Computed properties of Pt4Ag2SeS5 (Cm)

This crystal was derived from Pt2AgSe3 (P-3m1; itself a constructed crystal) by replacing 83.3% of the Se by S in an ordered pattern.

We optimised the atoms and lattice with plane-wave r2SCAN in our DFT code, keeping the symmetry. We then ran G0W0@HSE06 (VASP) on the result. For comparison we relaxed it with PBEsol (our DFT code).

Computing times, on virtual CPUs of a shared AMD EPYC server
Method | k-points | One run
r2SCAN (our DFT code) | 4×4×5 | 1.9 min on 1 CPU
PBEsol (our DFT code) | 4×4×5 | 49 s on 1 CPU
TPSS (VASP) | 4×4×5 | not given
HSE06 (our DFT code) | 2×2×3 | 98 s on 1 CPU
G0W0@HSE06 (VASP) | 2×2×2 | not given
evGW0@r2SCAN (VASP) | 2×2×2 | not given
One run is the wall time to compute the 12-atom cell from scratch, at fixed geometry with those k-points, plus any analysis of its bands, orbitals and charges, which differs between methods. Semilocal runs correct the energies, forces and stresses of HSE06 (our DFT code) for a coarse k-mesh, and a single run's time leaves them out.

The G0W0@HSE06 k-mesh misses a band edge, which was reached by a step of 0.31 eV along the r2SCAN bands. Spin-orbit coupling is left out of the properties listed below, though the crystal holds Pt. The formation energy's elemental references include the S8 molecule.

Method | Band gap (eV) | Formation energy (eV/atom) | Volume per atom (Å³) | Bulk modulus (GPa)
r2SCAN | 0.35 | −0.425 | 19.09 | 68
G0W0@HSE06 | 0.59 | n/a | n/a | n/a
PBEsol | 0.00 | −0.348 | 18.30 | 75

In r2SCAN the gap is indirect; the valence edge is mainly S p and Pt d; the conduction edge is mainly Pt d and S p. The self-consistent evGW0@r2SCAN in the program VASP gives a band gap of 0.26 eV. The hybrid HSE06 in our DFT code disagrees on the band gap, giving 0.96 eV.

At 0 K, PBEsol finds no imaginary vibration at the zone centre. Its r2SCAN energy of mixing from Pt2AgSe3 and Pt2AgS3 in the P-3m1 structure is +3 meV/atom.

The crystal is monoclinic, Cm (No. 8), with a = 12.439 Å, b = 7.109 Å, c = 5.181 Å, β = 90.1°. Its sites are S 4b (0.0869, 0.260, 0.224), 4b (0.4124, 0.243, 0.779), 2a (0.8279, 0, 0.240); Se 2a (0.1718, 0, 0.749); Ag 2a (0.6656, 0, 0.625), 2a (0.3373, 0, 0.369); Pt 2a (0.9982, 0, 0.005), 4b (0.2506, 0.255, 0.004), 2a (0.4996, 0, 0.999).